Relaxed structures: Fm-3m NaI(100) on I4/mmm Ca4As2O(001)

1 cell of NaI(100) on 1 of Ca4As2O(001), with [01-1] along [010]; the film is strained by +0.4% and +0.4% in the plane and +0.1% along its normal. The learned potential PET-MAD placed the film on the substrate, for up to three pairs of terminations. DFT then relaxed up to 6 Å on each side of the interface, with the rest of the substrate held and the rest of the film rigid, and the same atoms of each slab alone.

The interface (6 As, 12 Ca, 6 I, 6 Na and 3 O atoms), relaxed in r2SCAN+rVV10:
33
Lattice="4.5304 0 0 0 4.5304 0 0 0 53.76" pbc="T T F"
Ca 0.002 0.004 7.23
As 2.263 2.263 7.636
Ca 2.263 0 9.748
O 4.53 4.529 9.701
Ca 4.527 2.265 9.751
As 2.265 2.265 11.848
Ca 0 0 12.378
Ca 2.265 2.265 14.793
As 0 0 15.323
Ca 2.265 0 17.425
Ca 0 2.265 17.425
O 2.265 2.265 17.425
As 0 0 19.528
Ca 2.265 2.265 20.057
Ca 0 0 22.472
As 2.265 2.265 23.002
O 0 0 25.123
Ca 2.265 0 25.103
Ca 0 2.265 25.104
As 2.265 2.265 27.221
Ca 0 0 27.632
Na 2.263 2.265 30.281
I 4.527 0 30.718
I 2.26 2.264 33.751
Na 4.525 4.529 33.872
I 4.521 0 36.996
Na 2.256 2.265 36.996
Na 4.521 0 40.189
I 2.256 2.265 40.189
I 4.524 0.001 43.342
Na 2.269 2.27 43.407
Na 4.529 0 46.441
I 2.262 2.264 46.613

The strained slab of Fm-3m NaI(100) alone (6 I and 6 Na atoms), relaxed in r2SCAN+rVV10:
12
Lattice="4.5304 0 0 0 4.5304 0 0 0 30.24" pbc="T T F"
I 4.517 0 7.107
Na 2.253 2.265 7.271
Na 4.515 4.53 10.297
I 2.249 2.267 10.366
I 4.512 0.002 13.517
Na 2.247 2.267 13.517
Na 4.512 0.002 16.71
I 2.247 2.267 16.71
I 4.515 0.003 19.863
Na 2.26 2.272 19.928
Na 4.52 0.002 22.962
I 2.253 2.266 23.133
